Relaxed structures from a DFT study of the gas-phase ligand exchange AlF3 + SiH2I2 → AlF2I + SiH2FI

They can include metastable forms and fragments. Learned potentials proposed many of the starting structures.

A free molecule (1 F, 2 H, 1 I and 1 Si atoms, singlet), relaxed in ωB97X-D3(BJ):
5
pbc="F F F"
F 0.471 1.003 -1.198
Si -0.073 -0.078 -0.154
H -1.548 -0.068 -0.202
H 0.501 -1.391 -0.505
I 0.649 0.534 2.058

The products' complex (1 Al, 3 F, 2 H, 2 I and 1 Si atoms, singlet), relaxed in ωB97X-D3(BJ):
9
pbc="F F F"
Al 1.358 0.974 0.207
F 0.622 1.094 -1.289
F 1.213 2.271 1.212
F -0.108 -0.126 0.815
I -2.617 -2.161 0.998
Si -1.257 -0.678 -0.285
H -2.02 0.502 -0.704
H -0.51 -1.409 -1.313
I 3.319 -0.468 0.36

The reactants' complex (1 Al, 3 F, 2 H, 2 I and 1 Si atoms, singlet), relaxed in ωB97X-D3(BJ):
9
pbc="F F F"
Al -0.993 1.6 0.558
F -0.627 2.319 1.997
F -2.53 1.742 -0.026
F 0.232 1.505 -0.574
I 1.501 -3.571 -0.575
Si 0.908 -1.24 -0.567
H 0.296 -0.881 -1.852
H 2.057 -0.439 -0.127
I -0.843 -1.034 1.166
